Relaxed structures from a DFT study of TiCl4 adsorbed on bare InAs(110)

They can include metastable forms and reference structures, such as a clean host or a free molecule. Learned potentials proposed many of the starting structures, and made any amorphous part.

A slab (As30Cl4In30Ti), relaxed in r2SCAN+rVV10 with the first 24 atoms held:
65
Lattice="12.9027 0 0 0 12.1648 0 0 0 30" pbc="T T F"
As 2.15 1.718 5.001
As 6.451 1.719 5
As 10.752 1.718 5.001
As 2.151 7.801 5
As 6.451 7.801 5
As 10.752 7.801 5
In 0 0.429 5.724
In 4.301 0.43 5.723
In 8.601 0.43 5.723
In 0 6.512 5.723
In 4.301 6.512 5.723
In 8.602 6.512 5.723
In 2.15 3.001 7.326
In 6.451 3 7.326
In 10.753 3.001 7.326
In 2.151 9.083 7.326
In 6.451 9.083 7.326
In 10.752 9.083 7.326
As 0 4.536 7.421
As 4.301 4.535 7.42
As 8.602 4.535 7.42
As 0 10.617 7.421
As 4.301 10.618 7.421
As 8.602 10.618 7.421
As 6.451 7.59 9.534
In 4.288 0.025 9.551
In 8.614 0.023 9.553
As 2.134 1.555 9.564
As 6.452 1.558 9.56
As 10.768 1.554 9.564
In 0 6.043 9.59
In 4.271 6.076 9.561
In 8.632 6.076 9.562
As 2.133 7.629 9.569
As 10.77 7.629 9.569
In 0 12.148 9.578
In 6.45 9.243 11.592
As 0 4.486 11.735
As 4.287 4.49 11.678
As 8.617 4.489 11.679
As 0 10.626 11.74
As 4.274 10.676 11.69
As 8.628 10.675 11.693
In 6.452 2.958 11.832
In 2.156 9.103 11.791
In 10.747 9.102 11.79
In 2.151 2.92 11.858
In 10.753 2.92 11.858
In 4.086 6.417 13.384
In 8.815 6.417 13.386
In 0 6.492 13.389
In 0 0.415 13.492
In 4.382 0.29 13.628
In 8.521 0.291 13.629
As 6.45 7.589 13.711
As 2.185 1.655 14.178
As 10.719 1.655 14.178
As 6.451 1.789 14.152
As 10.8 7.849 14.159
As 2.103 7.85 14.161
Cl 4.798 10.542 15.471
Cl 8.102 10.557 15.495
Ti 6.459 8.845 15.863
Cl 4.846 7.742 16.935
Cl 8.086 7.722 16.897

A slab (As30Cl4In30Ti), relaxed in r2SCAN+rVV10 with the first 24 atoms held:
65
Lattice="12.9027 0 0 0 12.1648 0 0 0 30" pbc="T T F"
As 2.15 1.718 5.001
As 6.451 1.719 5
As 10.752 1.718 5.001
As 2.151 7.801 5
As 6.451 7.801 5
As 10.752 7.801 5
In 0 0.429 5.724
In 4.301 0.43 5.723
In 8.601 0.43 5.723
In 0 6.512 5.723
In 4.301 6.512 5.723
In 8.602 6.512 5.723
In 2.15 3.001 7.326
In 6.451 3 7.326
In 10.753 3.001 7.326
In 2.151 9.083 7.326
In 6.451 9.083 7.326
In 10.752 9.083 7.326
As 0 4.536 7.421
As 4.301 4.535 7.42
As 8.602 4.535 7.42
As 0 10.617 7.421
As 4.301 10.618 7.421
As 8.602 10.618 7.421
In 4.312 0.038 9.528
As 2.144 7.599 9.549
In 12.901 0.002 9.573
As 10.749 1.546 9.565
As 2.146 1.562 9.564
As 6.466 1.563 9.564
In 8.599 6.048 9.582
In 4.319 6.079 9.56
In 12.878 6.067 9.572
As 6.464 7.627 9.568
As 10.739 7.623 9.56
In 8.602 12.159 9.57
As 4.335 10.675 11.64
As 4.299 4.507 11.688
As 8.592 4.484 11.721
As 12.883 4.5 11.702
In 2.182 9.201 11.658
As 8.609 10.632 11.724
As 12.896 10.643 11.725
In 10.748 2.933 11.845
In 2.138 2.964 11.836
In 6.452 9.113 11.782
In 10.753 9.092 11.777
In 6.436 2.935 11.856
In 4.508 6.449 13.379
In 12.742 6.435 13.426
In 8.598 6.494 13.365
In 8.586 0.417 13.472
In 0.042 0.327 13.594
In 4.226 0.284 13.569
As 2.17 7.615 13.827
As 2.15 1.757 14.15
As 10.695 7.84 14.125
As 6.508 7.857 14.149
As 6.404 1.655 14.169
As 10.759 1.673 14.173
Cl 3.785 10.348 15.222
Cl 0.491 10.742 15.812
Ti 1.962 8.994 15.996
Cl 0.344 7.54 16.589
Cl 3.227 8.461 17.721

A slab (As30Cl4In30Ti), relaxed in r2SCAN+rVV10 with the first 24 atoms held:
65
Lattice="12.9027 0 0 0 12.1648 0 0 0 30" pbc="T T F"
As 2.15 1.718 5.001
As 6.451 1.719 5
As 10.752 1.718 5.001
As 2.151 7.801 5
As 6.451 7.801 5
As 10.752 7.801 5
In 0 0.429 5.724
In 4.301 0.43 5.723
In 8.601 0.43 5.723
In 0 6.512 5.723
In 4.301 6.512 5.723
In 8.602 6.512 5.723
In 2.15 3.001 7.326
In 6.451 3 7.326
In 10.753 3.001 7.326
In 2.151 9.083 7.326
In 6.451 9.083 7.326
In 10.752 9.083 7.326
As 0 4.536 7.421
As 4.301 4.535 7.42
As 8.602 4.535 7.42
As 0 10.617 7.421
As 4.301 10.618 7.421
As 8.602 10.618 7.421
In 4.3 0.027 9.539
In 8.603 0.027 9.539
In 0 0.001 9.57
As 2.149 1.562 9.567
As 6.452 1.574 9.577
As 10.755 1.562 9.567
In 0 6.061 9.57
In 4.292 6.063 9.575
In 8.611 6.063 9.575
As 2.146 7.619 9.563
As 6.452 7.605 9.551
As 10.757 7.619 9.563
As 4.282 10.643 11.648
As 8.622 10.643 11.648
As 0 4.47 11.685
As 4.319 4.538 11.742
As 8.584 4.538 11.742
In 6.452 9.166 11.693
As 0 10.626 11.717
In 2.177 2.966 11.84
In 10.726 2.966 11.841
In 2.15 9.091 11.782
In 10.754 9.092 11.782
In 6.452 2.955 11.873
In 0 6.447 13.349
In 0 0.426 13.44
In 4.206 6.524 13.424
In 8.698 6.524 13.424
In 4.312 0.304 13.522
In 8.591 0.304 13.522
As 6.452 7.79 13.99
As 2.08 7.812 14.125
As 10.824 7.812 14.125
As 2.169 1.68 14.155
As 6.452 1.663 14.171
As 10.734 1.68 14.155
Cl 4.381 10.178 15.276
Cl 8.521 10.178 15.276
Ti 6.451 9.664 16.084
Cl 6.451 11.44 17.416
Cl 6.45 8.016 17.507

A slab (As30Cl4In30Ti), relaxed in r2SCAN+rVV10 with the first 24 atoms held:
65
Lattice="12.9027 0 0 0 12.1648 0 0 0 30" pbc="T T F"
As 2.15 1.718 5.001
As 6.451 1.719 5
As 10.752 1.718 5.001
As 2.151 7.801 5
As 6.451 7.801 5
As 10.752 7.801 5
In 0 0.429 5.724
In 4.301 0.43 5.723
In 8.601 0.43 5.723
In 0 6.512 5.723
In 4.301 6.512 5.723
In 8.602 6.512 5.723
In 2.15 3.001 7.326
In 6.451 3 7.326
In 10.753 3.001 7.326
In 2.151 9.083 7.326
In 6.451 9.083 7.326
In 10.752 9.083 7.326
As 0 4.536 7.421
As 4.301 4.535 7.42
As 8.602 4.535 7.42
As 0 10.617 7.421
As 4.301 10.618 7.421
As 8.602 10.618 7.421
As 2.15 1.52 9.54
As 6.459 1.542 9.561
As 10.745 1.542 9.56
In 4.315 6.098 9.556
In 8.602 6.059 9.571
In 12.889 6.099 9.556
As 2.151 7.633 9.575
As 6.47 7.63 9.556
As 10.734 7.631 9.556
In 8.602 12.143 9.578
In 4.322 12.154 9.575
In 12.882 12.153 9.575
In 2.151 3.202 11.57
As 8.602 4.521 11.712
As 4.364 4.568 11.714
As 12.839 4.568 11.714
As 4.305 10.581 11.679
As 8.602 10.616 11.733
As 12.899 10.581 11.679
In 6.469 2.955 11.815
In 10.735 2.954 11.815
In 2.151 9.059 11.841
In 6.46 9.06 11.803
In 10.744 9.06 11.803
In 8.602 0.433 13.438
In 0.001 6.527 13.443
In 4.3 6.527 13.443
In 8.602 6.5 13.41
In 4.475 0.173 13.587
In 12.73 0.173 13.587
As 2.151 1.574 13.682
As 6.463 7.803 14.14
As 10.741 7.803 14.141
As 6.468 1.739 14.161
As 10.736 1.738 14.16
As 2.151 7.8 14.176
Cl 0.534 11.099 15.723
Cl 3.767 11.097 15.721
Ti 2.151 0.805 15.959
Cl 3.798 1.949 16.91
Cl 0.504 1.952 16.907

A slab (As30Cl4In30Ti), relaxed in r2SCAN+rVV10 with the first 24 atoms held:
65
Lattice="12.9027 0 0 0 12.1648 0 0 0 30" pbc="T T F"
As 2.15 1.718 5.001
As 6.451 1.719 5
As 10.752 1.718 5.001
As 2.151 7.801 5
As 6.451 7.801 5
As 10.752 7.801 5
In 0 0.429 5.724
In 4.301 0.43 5.723
In 8.601 0.43 5.723
In 0 6.512 5.723
In 4.301 6.512 5.723
In 8.602 6.512 5.723
In 2.15 3.001 7.326
In 6.451 3 7.326
In 10.753 3.001 7.326
In 2.151 9.083 7.326
In 6.451 9.083 7.326
In 10.752 9.083 7.326
As 0 4.536 7.421
As 4.301 4.535 7.42
As 8.602 4.535 7.42
As 0 10.617 7.421
As 4.301 10.618 7.421
As 8.602 10.618 7.421
In 4.304 -0.001 9.562
In 8.602 -0.001 9.563
In 12.9 0.001 9.561
As 2.151 1.548 9.562
As 6.453 1.552 9.566
As 10.751 1.553 9.565
In 0 6.076 9.567
In 4.304 6.078 9.563
In 8.601 6.075 9.566
As 2.152 7.625 9.557
As 6.453 7.63 9.563
As 10.752 7.625 9.561
As 0.005 4.536 11.716
As 4.302 4.545 11.707
As 8.601 4.537 11.716
As 0 10.612 11.696
As 4.305 10.613 11.701
As 8.603 10.611 11.699
In 2.159 3.004 11.796
In 6.448 3.006 11.804
In 10.755 3.006 11.802
In 2.153 9.082 11.784
In 6.452 9.076 11.804
In 10.752 9.079 11.794
In 4.309 0.424 13.396
In 8.615 0.421 13.393
In 12.898 0.42 13.391
In -0.001 6.52 13.407
In 8.596 6.517 13.411
In 4.294 6.482 13.46
As 2.15 1.7 14.111
As 6.463 1.704 14.123
As 10.758 1.716 14.126
As 2.146 7.819 14.114
As 6.449 7.807 14.13
As 10.75 7.806 14.126
Cl 4.433 4.461 15.683
Cl 1.826 3.094 17.643
Ti 3.303 4.677 17.567
Cl 2.313 6.605 17.562
Cl 4.674 4.521 19.244
